Relaxed structures: amorphous Al0.5Ta0.5O1.22N0.52 on GaN

The learned potential PET-MAD made the insulator by melting and quenching. DFT then relaxed each cell, the stacks only partly.

A periodic stack with two interfaces, and hydrogen caps where the channel is cut (Al21Ga120H18N144O57Ta21), relaxed in r2SCAN:
381
Lattice="9.5674 5.5237 0 -9.5674 5.5237 0 0 0 46.3179" pbc="T T T"
Ga 6.37 5.497 0.043
Ga -1.583 8.211 0.03
Ga 1.636 8.261 -0.004
Ga -0.079 10.973 0.035
Ga -4.742 2.766 0.062
Ga 1.607 2.788 0.091
Ga -4.744 8.287 0.08
N -4.836 4.64 0.529
N -3.131 1.836 0.635
N 0.01 1.793 0.631
N -1.583 4.575 0.618
N -6.363 7.354 0.594
N 1.583 10.132 0.592
N 1.651 4.635 0.665
N 4.792 4.604 0.686
N -3.187 7.324 0.677
N 0.048 7.333 0.652
N 3.247 7.345 0.671
N -1.642 10.064 0.672
Ga -4.797 4.618 2.548
Ga -3.177 1.842 2.596
Ga -0.006 1.835 2.594
Ga -7.967 4.605 2.564
Ga -1.593 4.599 2.575
Ga 1.604 4.62 2.602
Ga 4.779 4.61 2.615
Ga -6.374 7.355 2.577
Ga -3.186 7.359 2.608
Ga 0.011 7.359 2.589
Ga 3.193 7.357 2.599
Ga -1.603 10.116 2.612
N 0 0 3.237
N -4.784 2.762 3.237
N -1.595 2.762 3.237
N 1.595 2.762 3.237
N 4.784 2.762 3.237
N -6.378 5.524 3.237
N -3.189 5.524 3.237
N 0 5.524 3.237
N 3.189 5.524 3.237
N 6.378 5.524 3.237
N -1.595 8.286 3.237
N 1.595 8.286 3.237
Ga 0 0 5.194
Ga -4.784 2.762 5.194
Ga -1.595 2.762 5.194
Ga 1.595 2.762 5.194
Ga 4.784 2.762 5.194
Ga -6.378 5.524 5.194
Ga -3.189 5.524 5.194
Ga 0 5.524 5.194
Ga 3.189 5.524 5.194
Ga 6.378 5.524 5.194
Ga -1.595 8.286 5.194
Ga 1.595 8.286 5.194
N -3.189 1.841 5.835
N 0 1.841 5.835
N 3.189 1.841 5.835
N -7.973 4.603 5.835
N -4.784 4.603 5.835
N -1.595 4.603 5.835
N 1.595 4.603 5.835
N 4.784 4.603 5.835
N 7.973 4.603 5.835
N -3.189 7.365 5.835
N 0 7.365 5.835
N 3.189 7.365 5.835
Ga -3.189 1.841 7.792
Ga 0 1.841 7.792
Ga 3.189 1.841 7.792
Ga -7.973 4.603 7.792
Ga -4.784 4.603 7.792
Ga -1.595 4.603 7.792
Ga 1.595 4.603 7.792
Ga 4.784 4.603 7.792
Ga 7.973 4.603 7.792
Ga -3.189 7.365 7.792
Ga 0 7.365 7.792
Ga 3.189 7.365 7.792
N 0 0 8.432
N -4.784 2.762 8.432
N -1.595 2.762 8.432
N 1.595 2.762 8.432
N 4.784 2.762 8.432
N -6.378 5.524 8.432
N -3.189 5.524 8.432
N 0 5.524 8.432
N 3.189 5.524 8.432
N 6.378 5.524 8.432
N -1.595 8.286 8.432
N 1.595 8.286 8.432
Ga 0 0 10.389
Ga -4.784 2.762 10.389
Ga -1.595 2.762 10.389
Ga 1.595 2.762 10.389
Ga 4.784 2.762 10.389
Ga -6.378 5.524 10.389
Ga -3.189 5.524 10.389
Ga 0 5.524 10.389
Ga 3.189 5.524 10.389
Ga 6.378 5.524 10.389
Ga -1.595 8.286 10.389
Ga 1.595 8.286 10.389
N -3.189 1.841 11.029
N 0 1.841 11.029
N 3.189 1.841 11.029
N -7.973 4.603 11.029
N -4.784 4.603 11.029
N -1.595 4.603 11.029
N 1.595 4.603 11.029
N 4.784 4.603 11.029
N 7.973 4.603 11.029
N -3.189 7.365 11.029
N 0 7.365 11.029
N 3.189 7.365 11.029
H -3.189 1.841 12.049
H 0 1.841 12.049
H 3.189 1.841 12.049
H -7.973 4.603 12.049
H -1.595 4.603 12.049
H 4.784 4.603 12.049
H -3.189 7.365 12.049
H 0 7.365 12.049
H 3.189 7.365 12.049
H -3.189 1.841 16.009
H 0 1.841 16.009
H 3.189 1.841 16.009
H -7.973 4.603 16.009
H -1.595 4.603 16.009
H 4.784 4.603 16.009
H -3.189 7.365 16.009
H 0 7.365 16.009
H 3.189 7.365 16.009
N -3.189 1.841 17.029
N 0 1.841 17.029
N 3.189 1.841 17.029
N -7.973 4.603 17.029
N -4.784 4.603 17.029
N -1.595 4.603 17.029
N 1.595 4.603 17.029
N 4.784 4.603 17.029
N 7.973 4.603 17.029
N -3.189 7.365 17.029
N 0 7.365 17.029
N 3.189 7.365 17.029
Ga 0 0 17.669
Ga -4.784 2.762 17.669
Ga -1.595 2.762 17.669
Ga 1.595 2.762 17.669
Ga 4.784 2.762 17.669
Ga -6.378 5.524 17.669
Ga -3.189 5.524 17.669
Ga 0 5.524 17.669
Ga 3.189 5.524 17.669
Ga 6.378 5.524 17.669
Ga -1.595 8.286 17.669
Ga 1.595 8.286 17.669
N 0 0 19.626
N -4.784 2.762 19.626
N -1.595 2.762 19.626
N 1.595 2.762 19.626
N 4.784 2.762 19.626
N -6.378 5.524 19.626
N -3.189 5.524 19.626
N 0 5.524 19.626
N 3.189 5.524 19.626
N 6.378 5.524 19.626
N -1.595 8.286 19.626
N 1.595 8.286 19.626
Ga -3.189 1.841 20.266
Ga 0 1.841 20.266
Ga 3.189 1.841 20.266
Ga -7.973 4.603 20.266
Ga -4.784 4.603 20.266
Ga -1.595 4.603 20.266
Ga 1.595 4.603 20.266
Ga 4.784 4.603 20.266
Ga 7.973 4.603 20.266
Ga -3.189 7.365 20.266
Ga 0 7.365 20.266
Ga 3.189 7.365 20.266
N -3.189 1.841 22.223
N 0 1.841 22.223
N 3.189 1.841 22.223
N -7.973 4.603 22.223
N -4.784 4.603 22.223
N -1.595 4.603 22.223
N 1.595 4.603 22.223
N 4.784 4.603 22.223
N 7.973 4.603 22.223
N -3.189 7.365 22.223
N 0 7.365 22.223
N 3.189 7.365 22.223
Ga 0 0 22.863
Ga -4.784 2.762 22.863
Ga -1.595 2.762 22.863
Ga 1.595 2.762 22.863
Ga 4.784 2.762 22.863
Ga -6.378 5.524 22.863
Ga -3.189 5.524 22.863
Ga 0 5.524 22.863
Ga 3.189 5.524 22.863
Ga 6.378 5.524 22.863
Ga -1.595 8.286 22.863
Ga 1.595 8.286 22.863
N 0 0 24.82
N -4.784 2.762 24.82
N -1.595 2.762 24.82
N 1.595 2.762 24.82
N 4.784 2.762 24.82
N -6.378 5.524 24.82
N -3.189 5.524 24.82
N 0 5.524 24.82
N 3.189 5.524 24.82
N 6.378 5.524 24.82
N -1.595 8.286 24.82
N 1.595 8.286 24.82
Ga 1.581 4.61 25.436
Ga -3.186 1.84 25.474
Ga -0.005 1.836 25.455
Ga 3.194 1.853 25.457
Ga -4.775 4.599 25.489
Ga -1.604 4.603 25.496
Ga 4.79 4.61 25.477
Ga 7.968 4.602 25.487
Ga -3.183 7.362 25.477
Ga -0.007 7.364 25.476
Ga 3.183 7.382 25.459
Ga 1.591 10.127 25.488
N -3.177 1.847 27.41
N -0.003 1.834 27.391
N 3.197 1.896 27.406
N -4.781 4.601 27.448
N 1.54 4.63 27.357
N 7.953 4.609 27.428
N -3.191 7.361 27.413
N -0.033 7.361 27.417
N 3.147 7.414 27.391
N -7.977 4.621 27.477
N -1.64 4.594 27.478
N 4.773 4.648 27.455
Ga 3.14 5.56 27.94
Ga 1.581 2.793 27.96
Ga -6.364 5.564 28.02
Ga -0.023 0.021 28.083
Ga -1.596 2.736 28.065
Ga 4.805 2.791 28.062
Ga -3.226 5.548 28.133
Ga -0.043 5.529 28.087
Ga 6.379 5.566 28.107
Ga -1.614 8.285 28.116
Ga 1.548 8.286 28.074
Ga 4.773 8.268 28.111
O 2.673 5.741 29.705
O 1.32 3.038 29.762
O -6.075 5.904 29.791
O -1.324 2.519 29.933
O 9.419 5.479 29.937
N 4.85 7.901 29.902
O 1.133 8.202 29.946
O -4.372 8.39 29.869
N -0.259 5.476 30.04
O 6.558 5.588 30.001
O -3.245 5.812 30.033
N -1.577 8.41 30.02
Al -0.087 9.4 30.788
Ta 0.043 3.562 30.948
Ta 1.504 6.427 30.93
Al -1.486 0.881 30.978
Ta -3.01 9.237 31.033
Ta -5.087 6.539 31.202
Ta -1.757 6.165 31.287
Ta 4.934 6.918 31.402
N 3.442 2.425 31.81
O 4.722 4.955 31.855
N 2.895 7.318 31.916
O 1.533 4.654 31.989
N 8.044 4.725 32.035
O -2.742 1.714 32.071
O -0.024 2.013 32.126
N -1.815 4.54 32.198
N -3.139 7.525 32.224
O -0.053 6.982 32.33
O 1.062 9.616 32.305
O -5.708 5.198 32.417
O -4.721 2.892 32.838
Ta 2.915 8.984 32.838
Al -2.961 3.249 32.956
Ta 3.265 3.838 32.953
Al -0.333 10.186 33.432
Al 0.587 2.138 33.81
O 2.138 2.864 34.083
O 4.856 3.447 34.147
Al 0.346 7.446 34.052
Ta -2.9 8.064 34.211
O 0.334 0.477 34.437
N 2.115 8.154 34.421
O -0.391 3.369 34.492
N -0.955 8.737 34.477
O -2.982 3.601 34.661
O 3.491 5.497 34.854
N -2.782 6.412 35.043
Ta -1.534 4.675 35.144
O 0.086 6.132 35.218
Al 4.654 4.277 35.812
Ta 3.195 7.203 35.772
O -6.987 5.511 36.244
Al -8.682 5.799 36.203
N -3.209 8.908 36.184
O -5.287 3.119 36.326
Al -1.333 9.06 36.384
O 3.578 3.208 36.799
O 4.851 5.847 36.838
Al -3.112 7.089 36.805
O 0.63 1.957 36.937
Al -5.59 4.803 36.93
O -0.27 10.264 36.905
N -1.233 4.523 37.002
O -1.319 7.414 37.246
O 1.382 4.608 37.293
Ta 0.236 6.101 37.276
N 1.981 7.253 37.277
O -4.367 6.048 37.563
Al -0.861 2.824 37.738
Ta 2.114 2.957 37.843
O -2.29 1.849 37.986
Ta 5.752 6.375 38.388
O -5.902 4.33 38.631
Al 2.978 8.191 38.668
O -6.815 7.081 39.016
O 0.105 3.064 39.175
N 0.064 6.042 39.347
N 4.432 7.284 39.443
O 6.064 4.94 39.488
Ta -5.285 6.208 39.544
O 2.459 4.108 39.593
O -1.444 8.769 39.697
Al 0.69 4.44 40
N 1.688 8.517 39.988
N -4.153 7.536 40.08
Ta -0.087 7.695 40.27
Al -3.076 8.989 40.353
Al 4.649 6.931 41.216
Al 2.956 4.055 41.26
N -6.181 5.567 41.35
Ta 2.37 9.43 41.511
O 4.109 5.287 41.748
O 1.214 4.268 41.766
O 6.094 7.072 42.137
N -0.737 7.36 42.074
O 3.44 7.901 42.215
N 6.697 3.894 42.258
O -1.346 4.44 42.35
N 0.728 9.802 42.34
O 3.663 2.945 42.423
O 1.06 1.663 42.577
Al -6.623 6.883 42.639
Ta -1.088 9.03 43.079
Ta 0.139 3.502 43.291
Ta 5.135 4.407 43.31
Al -8.638 5.687 43.517
Ta -1.503 6.014 43.461
Al -3.089 1.817 43.769
Al 3.415 7.418 43.937
O -6.956 5.913 44.23
O -1.521 2.524 44.334
N -0.065 5.205 44.412
O -3.056 5.592 44.439
O 3.567 5.686 44.398
O 6.29 5.634 44.464
N -1.464 7.905 44.511
O 5.001 8.072 44.525
O -0.381 10.687 44.513
O 1.348 3.033 44.64
O 5.027 3.118 44.605
O 2.049 8.239 44.56
Ga -6.463 5.559 46.126
Ga -1.537 2.744 46.282
Ga -3.184 5.516 46.279
Ga 0.053 5.498 46.293
Ga 3.244 5.518 46.277

A periodic stack with two interfaces, and hydrogen caps where the channel is cut (Al21Ga120H18N144O57Ta21), relaxed in r2SCAN:
381
Lattice="9.5674 5.5237 0 -9.5674 5.5237 0 0 0 45.8989" pbc="T T T"
Ga -3.155 5.444 0.003
Ga 6.335 5.44 0
Ga -6.297 5.542 0.01
Ga 1.588 8.345 0.014
Ga -1.512 8.233 0.077
Ga 1.636 2.754 0.23
N 3.316 1.919 0.509
N 1.59 4.62 0.532
N -3.161 7.329 0.582
N 0.074 7.287 0.647
N 6.366 7.311 0.595
N 3.177 7.404 0.642
N 0.045 1.821 0.655
N -4.761 4.59 0.676
N -1.579 4.552 0.68
N -7.945 4.672 0.655
N 4.675 4.685 0.713
N -1.579 10.106 0.708
Ga -0.008 1.83 2.614
Ga -7.973 4.612 2.587
Ga -4.778 4.595 2.596
Ga -1.59 4.6 2.591
Ga 1.594 4.631 2.564
Ga 4.765 4.615 2.611
Ga 7.974 4.604 2.614
Ga 0.016 7.349 2.584
Ga -6.343 7.371 2.565
Ga -3.19 7.357 2.566
Ga 3.191 7.37 2.574
Ga 6.37 7.355 2.56
N 0 0 3.237
N -4.784 2.762 3.237
N -1.595 2.762 3.237
N 1.595 2.762 3.237
N 4.784 2.762 3.237
N -6.378 5.524 3.237
N -3.189 5.524 3.237
N 0 5.524 3.237
N 3.189 5.524 3.237
N 6.378 5.524 3.237
N -1.595 8.286 3.237
N 1.595 8.286 3.237
Ga 0 0 5.194
Ga -4.784 2.762 5.194
Ga -1.595 2.762 5.194
Ga 1.595 2.762 5.194
Ga 4.784 2.762 5.194
Ga -6.378 5.524 5.194
Ga -3.189 5.524 5.194
Ga 0 5.524 5.194
Ga 3.189 5.524 5.194
Ga 6.378 5.524 5.194
Ga -1.595 8.286 5.194
Ga 1.595 8.286 5.194
N -3.189 1.841 5.835
N 0 1.841 5.835
N 3.189 1.841 5.835
N -7.973 4.603 5.835
N -4.784 4.603 5.835
N -1.595 4.603 5.835
N 1.595 4.603 5.835
N 4.784 4.603 5.835
N 7.973 4.603 5.835
N -3.189 7.365 5.835
N 0 7.365 5.835
N 3.189 7.365 5.835
Ga -3.189 1.841 7.792
Ga 0 1.841 7.792
Ga 3.189 1.841 7.792
Ga -7.973 4.603 7.792
Ga -4.784 4.603 7.792
Ga -1.595 4.603 7.792
Ga 1.595 4.603 7.792
Ga 4.784 4.603 7.792
Ga 7.973 4.603 7.792
Ga -3.189 7.365 7.792
Ga 0 7.365 7.792
Ga 3.189 7.365 7.792
N 0 0 8.432
N -4.784 2.762 8.432
N -1.595 2.762 8.432
N 1.595 2.762 8.432
N 4.784 2.762 8.432
N -6.378 5.524 8.432
N -3.189 5.524 8.432
N 0 5.524 8.432
N 3.189 5.524 8.432
N 6.378 5.524 8.432
N -1.595 8.286 8.432
N 1.595 8.286 8.432
Ga 0 0 10.389
Ga -4.784 2.762 10.389
Ga -1.595 2.762 10.389
Ga 1.595 2.762 10.389
Ga 4.784 2.762 10.389
Ga -6.378 5.524 10.389
Ga -3.189 5.524 10.389
Ga 0 5.524 10.389
Ga 3.189 5.524 10.389
Ga 6.378 5.524 10.389
Ga -1.595 8.286 10.389
Ga 1.595 8.286 10.389
N -3.189 1.841 11.029
N 0 1.841 11.029
N 3.189 1.841 11.029
N -7.973 4.603 11.029
N -4.784 4.603 11.029
N -1.595 4.603 11.029
N 1.595 4.603 11.029
N 4.784 4.603 11.029
N 7.973 4.603 11.029
N -3.189 7.365 11.029
N 0 7.365 11.029
N 3.189 7.365 11.029
H -3.189 1.841 12.049
H 0 1.841 12.049
H 3.189 1.841 12.049
H -7.973 4.603 12.049
H -1.595 4.603 12.049
H 4.784 4.603 12.049
H -3.189 7.365 12.049
H 0 7.365 12.049
H 3.189 7.365 12.049
H -3.189 1.841 16.009
H 0 1.841 16.009
H 3.189 1.841 16.009
H -7.973 4.603 16.009
H -1.595 4.603 16.009
H 4.784 4.603 16.009
H -3.189 7.365 16.009
H 0 7.365 16.009
H 3.189 7.365 16.009
N -3.189 1.841 17.029
N 0 1.841 17.029
N 3.189 1.841 17.029
N -7.973 4.603 17.029
N -4.784 4.603 17.029
N -1.595 4.603 17.029
N 1.595 4.603 17.029
N 4.784 4.603 17.029
N 7.973 4.603 17.029
N -3.189 7.365 17.029
N 0 7.365 17.029
N 3.189 7.365 17.029
Ga 0 0 17.669
Ga -4.784 2.762 17.669
Ga -1.595 2.762 17.669
Ga 1.595 2.762 17.669
Ga 4.784 2.762 17.669
Ga -6.378 5.524 17.669
Ga -3.189 5.524 17.669
Ga 0 5.524 17.669
Ga 3.189 5.524 17.669
Ga 6.378 5.524 17.669
Ga -1.595 8.286 17.669
Ga 1.595 8.286 17.669
N 0 0 19.626
N -4.784 2.762 19.626
N -1.595 2.762 19.626
N 1.595 2.762 19.626
N 4.784 2.762 19.626
N -6.378 5.524 19.626
N -3.189 5.524 19.626
N 0 5.524 19.626
N 3.189 5.524 19.626
N 6.378 5.524 19.626
N -1.595 8.286 19.626
N 1.595 8.286 19.626
Ga -3.189 1.841 20.266
Ga 0 1.841 20.266
Ga 3.189 1.841 20.266
Ga -7.973 4.603 20.266
Ga -4.784 4.603 20.266
Ga -1.595 4.603 20.266
Ga 1.595 4.603 20.266
Ga 4.784 4.603 20.266
Ga 7.973 4.603 20.266
Ga -3.189 7.365 20.266
Ga 0 7.365 20.266
Ga 3.189 7.365 20.266
N -3.189 1.841 22.223
N 0 1.841 22.223
N 3.189 1.841 22.223
N -7.973 4.603 22.223
N -4.784 4.603 22.223
N -1.595 4.603 22.223
N 1.595 4.603 22.223
N 4.784 4.603 22.223
N 7.973 4.603 22.223
N -3.189 7.365 22.223
N 0 7.365 22.223
N 3.189 7.365 22.223
Ga 0 0 22.863
Ga -4.784 2.762 22.863
Ga -1.595 2.762 22.863
Ga 1.595 2.762 22.863
Ga 4.784 2.762 22.863
Ga -6.378 5.524 22.863
Ga -3.189 5.524 22.863
Ga 0 5.524 22.863
Ga 3.189 5.524 22.863
Ga 6.378 5.524 22.863
Ga -1.595 8.286 22.863
Ga 1.595 8.286 22.863
N 0 0 24.82
N -4.784 2.762 24.82
N -1.595 2.762 24.82
N 1.595 2.762 24.82
N 4.784 2.762 24.82
N -6.378 5.524 24.82
N -3.189 5.524 24.82
N 0 5.524 24.82
N 3.189 5.524 24.82
N 6.378 5.524 24.82
N -1.595 8.286 24.82
N 1.595 8.286 24.82
Ga -3.18 1.863 25.433
Ga 4.766 4.593 25.45
Ga -1.576 10.116 25.429
Ga 0.013 1.842 25.503
Ga 3.172 1.845 25.474
Ga -4.784 4.606 25.49
Ga -1.593 4.612 25.467
Ga 1.583 4.587 25.473
Ga -3.187 7.364 25.462
Ga -0.001 7.365 25.457
Ga 3.184 7.371 25.476
Ga 1.581 10.131 25.479
N 0.011 1.845 27.445
N 3.154 1.843 27.411
N -3.162 1.863 27.415
N -1.609 4.631 27.402
N 1.573 4.575 27.396
N -3.198 7.369 27.397
N -0.015 7.384 27.387
N 3.18 7.384 27.444
N -1.619 10.1 27.376
N 1.534 10.142 27.421
N -4.795 4.589 27.48
N 4.76 4.608 27.466
Ga 6.385 5.534 27.768
Ga -1.552 2.806 28.044
Ga -6.43 5.521 28.015
Ga 3.123 5.535 28.043
Ga -4.809 8.244 28.046
Ga -1.608 8.271 28.04
Ga 1.558 8.304 28.042
Ga -3.192 5.545 28.078
Ga 0.007 5.541 28.057
Ga 4.79 8.26 28.091
Ga 1.593 2.767 28.208
Ga 9.489 5.529 28.179
O 2.86 5.428 29.836
O -4.832 7.865 29.829
O -1.312 3.068 29.882
O -6.635 5.54 29.865
O -2.998 5.678 29.919
N 0.086 5.731 29.919
O 5.077 7.888 29.881
O -1.693 8.341 29.919
O 1.376 8.442 29.888
N 9.06 5.645 29.998
N 1.619 2.71 30.169
Al -0.114 1.819 30.717
Al -6.261 7.12 30.851
Al -3.306 7.49 30.917
Al -1.426 9.866 31.008
Ta -1.731 4.628 31.132
Ta 1.772 4.616 31.104
Ta 0.069 7.225 31.134
Ta -7.65 4.417 31.217
O 6.428 3.841 31.637
Ta 4.979 7.995 31.719
O -1.723 6.59 31.826
N 3.357 9.035 31.913
O 0.077 9.205 31.877
O -0.117 4.263 31.982
O -4.757 6.922 31.985
O 3.267 4.077 32.088
O -7.444 6.206 32.085
N -2.927 3.45 32.237
N 1.351 6.479 32.318
O 5.022 6.257 32.446
N -0.421 1.647 32.461
Al 4.981 4.431 32.61
Al -1.624 2.578 33.401
Al 1.05 1.319 33.466
Al -4.82 6.9 33.749
N 4.699 3.313 34.205
Ta 1.453 6.859 34.327
O -3.17 6.809 34.413
O -1.985 9.556 34.41
O -8.752 5.396 34.531
O -6.07 6.018 34.521
O -1.394 4.043 34.615
O -0.377 6.667 34.639
N 2.546 8.419 34.61
O -1.753 1.327 34.711
N 1.379 2.715 34.678
O 2.623 5.447 34.756
Al -1.849 5.779 35.03
Al -7.144 4.785 35.119
Al 8.666 5.149 35.106
Al -3.185 8.555 35.089
Ta 3.01 3.631 35.251
Al -0.067 3.395 35.654
O -4.174 2.719 35.922
Al -2.637 1.896 36.149
Ta 3.55 8.045 36.37
O -0.302 9.838 36.641
O 6.525 5.815 36.666
O -2.289 5.903 36.724
N 1.392 7.143 36.715
O -1.102 2.46 36.867
N -6.658 4.256 36.909
N -3.452 8.615 36.941
N 3.485 4.021 37.059
N 0.8 4.101 37.101
N 3.887 6.46 37.568
O 1.699 1.145 37.676
Ta 5.287 4.923 37.668
Ta 2.01 5.557 37.724
Ta 0.356 8.508 37.744
O -4.932 6.329 37.874
Ta -3.031 7.079 37.976
Ta 0.445 2.393 38.208
Ta -6.416 5.532 38.496
O -1.14 7.686 38.482
O 1.438 9.116 39.143
O -0.73 1.149 39.178
N 6.112 5.196 39.429
O 1.338 5.963 39.395
O -3.267 2.566 39.52
O -3.059 5.518 39.59
O 1.146 3.163 39.732
O -5.669 4.135 39.702
O -3.659 7.967 39.785
O -6.797 6.614 40.118
Al -3.902 4.039 40.164
Ta 7.322 6.701 40.255
Al 2.322 8.959 40.732
Ta 5.653 4.173 41.079
Al 0.853 5.997 41.129
Ta -2.77 6.755 41.15
Ta 2.22 2.538 41.255
O -1.149 2.669 41.548
O -0.96 5.978 41.451
O 1.027 9.958 41.513
O 2.044 7.325 41.612
N 3.934 3.305 41.731
O 4.716 5.749 41.733
O 1.676 4.593 41.846
O -3.468 3.867 41.885
N 7.529 5.69 41.925
N -2.489 8.574 41.878
O -6.236 3.89 42.191
O -4.152 6.202 42.169
Al 3.307 4.994 42.438
N 1.32 1.515 42.627
Al -0.69 1.332 42.814
Ta -1.681 4 42.987
Al -4.713 4.552 43.107
Ta -7.925 5.084 43.103
Al 3.017 7.799 43.21
Ta -1.875 9.628 43.371
O 3.057 5.994 43.927
O -0.41 5.03 43.994
O 4.53 8.403 44.044
N -0.182 10.823 43.983
N -1.508 2.468 44.056
O -3.162 4.861 44.137
O -6.148 5.486 44.061
O 1.747 8.692 44.115
O -1.133 8.112 44.193
N 6.071 4.199 44.408
Ga 5.022 2.985 45.764
Ga -0.06 5.469 45.751
Ga 3.164 5.622 45.805
Ga -1.585 2.713 45.889
Ga -4.782 2.763 45.851
Ga -0.022 11.023 45.884
